Relaxed structures: In0.125Ga0.875As0.125Sb0.875/In0.4375Al0.5625As0.4375Sb0.5625 on GaSb(001)

Each layer is strained to the substrate's lattice, and an alloy is one quasirandom cell.

A superlattice of the two layers (Al15As13Ga21In12Sb35), relaxed in r2SCAN:
96
Lattice="8.6394 0 0 0 8.6394 0 0 0 36.6145" pbc="T T T"
Ga 8.635 4.193 0.619
Ga 4.332 4.283 0.701
In 0.08 0.081 0.793
Ga 4.244 0.04 0.923
Sb 2.142 4.282 2.192
Sb 6.505 4.267 2.231
As 2.222 0.03 2.348
Sb 6.428 0.034 2.391
Ga 2.157 6.542 3.656
Ga 2.167 2.092 3.76
Ga 6.5 6.44 3.777
Ga 6.491 2.188 3.88
Sb 4.287 6.466 5.231
Sb 4.3 2.158 5.333
Sb 0.047 6.483 5.261
Sb 0.034 2.151 5.374
Ga 4.28 4.345 6.796
Ga 4.295 8.599 6.811
Ga 0.044 4.369 6.853
Ga 0.02 8.585 6.869
Sb 6.445 4.425 8.301
Sb 6.451 8.522 8.332
Sb 2.198 4.346 8.393
Sb 2.183 8.612 8.418
Ga 2.185 2.181 9.893
In 6.461 2.16 9.914
Ga 2.261 6.459 9.98
Ga 6.346 6.465 9.99
Sb -0.001 6.406 11.383
Sb 0.106 2.242 11.487
Sb 4.215 2.159 11.548
As 4.284 6.479 11.462
Ga 4.287 4.442 12.939
Ga 0.021 4.365 13.028
Ga 4.21 8.521 12.951
In 0.122 8.604 13.075
Sb 6.453 4.36 14.5
As 2.304 8.59 14.548
Sb 6.356 8.6 14.484
Sb 2.181 4.372 14.551
Ga 2.229 2.042 15.928
Ga 6.426 2.132 15.956
Ga 2.216 6.602 16.036
Ga 6.438 6.512 16.071
Sb 0 2.015 17.401
Sb 4.331 2.122 17.548
Sb 0.011 6.636 17.507
Sb 4.318 6.526 17.658
In 8.624 4.298 18.984
Al 4.328 4.281 19.065
Al 8.623 0.041 19.203
Al 4.331 0.054 19.229
As 2.154 0.115 20.521
As 6.477 0.041 20.597
Sb 2.221 4.212 20.611
Sb 6.411 4.304 20.692
Al 6.435 6.634 22.038
Al 2.096 2.031 22.099
Al 6.533 2.025 22.126
In 2.208 6.591 22.058
As 0.008 2.074 23.436
Sb 8.547 6.513 23.592
Sb 4.299 2.095 23.652
Sb 4.415 6.537 23.773
In 8.594 4.15 25.073
In 0.053 0.122 25.216
Al 4.355 4.278 25.206
Al 4.227 0.039 25.33
As 2.215 0.051 26.733
Sb 2.197 4.306 26.737
Sb 6.404 0.139 26.817
Sb 6.433 4.177 26.864
In 2.109 6.608 28.338
In 2.195 2.071 28.427
In 6.548 6.517 28.4
Al 6.461 2.11 28.538
As 8.557 2.031 29.856
As 4.417 2.09 29.959
As 0.021 6.646 29.951
Sb 4.311 6.521 30.072
In 8.61 4.316 31.236
Al 4.353 4.155 31.312
Al 8.616 0.054 31.378
Al 4.347 0.146 31.517
As 2.121 0.164 32.737
As 6.521 0.057 32.849
Sb 2.23 4.182 32.826
Sb 6.409 4.302 32.954
In 2.202 6.601 34.21
Al 6.449 6.642 34.279
Al 2.055 2.041 34.359
Al 6.58 2.034 34.387
Sb 4.304 2.072 35.848
As 0.012 2.166 35.769
Sb 8.582 6.432 35.812
Sb 4.382 6.565 35.949
